Relaxed crystal structures

CuNiO2 (I41/amd), relaxed in r2SCAN+U:
{"group": "I4_1/amd", "origin": 1, "cell": {"a": 4.056, "c": 9.134}, "sites": [["Cu", "4a", 0, 0, 0], ["Ni", "4b", 0, 0, 0.5], ["O", "8e", 0, 0, 0.2651]]}

CuCrO2 (P63/mmc), relaxed in r2SCAN+U:
{"group": "P6_3/mmc", "cell": {"a": 2.969, "c": 11.459}, "sites": [["Cu", "2c", "1/3", "2/3", 0.25], ["Cr", "2a", 0, 0, 0], ["O", "4f", "1/3", "2/3", 0.0883]]}

Cu2Al2O5 (Pna21), relaxed in r2SCAN+U:
{"group": "Pna2_1", "cell": {"a": 9.977, "b": 2.885, "c": 11.626}, "sites": [["Al", "4a", 0.2186, 0.2173, 0], ["Al", "4a", 0.0318, 0.2203, 0.3338], ["Cu", "4a", 0.9938, 0.6795, 0.1071], ["Cu", "4a", 0.2576, 0.6681, 0.2256], ["O", "4a", 0.1575, 0.7142, 0.373], ["O", "4a", 0.3127, 0.7088, 0.0631], ["O", "4a", 0.1255, 0.2517, 0.1653], ["O", "4a", 0.4387, 0.7826, 0.2694], ["O", "4a", 0.4074, 0.2422, 0.4596]]}

Cu3Al4O8 (P-1), relaxed in r2SCAN+U:
{"group": "P-1", "cell": {"a": 4.873, "b": 2.847, "c": 10.64, "alpha": 95.18, "beta": 86.12, "gamma": 90.88}, "sites": [["Cu", "1a", 0, 0, 0], ["Cu", "1b", 0, 0, 0.5], ["Cu", "1h", 0.5, 0.5, 0.5], ["Al", "2i", 0.8718, 0.4158, 0.2394], ["Al", "2i", 0.3758, 0.9057, 0.2235], ["O", "2i", 0.2073, 0.363, 0.1363], ["O", "2i", 0.733, 0.8877, 0.1405], ["O", "2i", 0.0314, 0.9397, 0.3252], ["O", "2i", 0.5217, 0.4435, 0.3205]]}

Cu3Al4O8 (P21/c), relaxed in r2SCAN+U:
{"group": "P2_1/a", "cell": {"a": 4.868, "b": 5.673, "c": 10.764, "beta": 99.24}, "sites": [["Cu", "2a", 0, 0, 0], ["Cu", "4e", 0.2556, 0.8725, 0.4992], ["Al", "4e", 0.9878, 0.1257, 0.2382], ["Al", "4e", 0.4888, 0.8747, 0.2275], ["O", "4e", 0.2768, 0.1198, 0.1404], ["O", "4e", 0.8019, 0.8809, 0.138], ["O", "4e", 0.6834, 0.1239, 0.324], ["O", "4e", 0.1905, 0.8705, 0.3236]]}

Cu2Sc2O5 (Pna21), relaxed in r2SCAN+U:
{"group": "Pna2_1", "cell": {"a": 10.439, "b": 3.216, "c": 12.028}, "sites": [["Sc", "4a", 0.2106, 0.2171, 0], ["Sc", "4a", 0.0395, 0.217, 0.3306], ["Cu", "4a", 0.991, 0.6589, 0.1107], ["Cu", "4a", 0.2596, 0.6515, 0.2195], ["O", "4a", 0.1701, 0.7142, 0.3625], ["O", "4a", 0.3188, 0.7103, 0.0648], ["O", "4a", 0.1247, 0.2826, 0.1651], ["O", "4a", 0.4317, 0.7844, 0.2651], ["O", "4a", 0.4199, 0.2267, 0.4677]]}
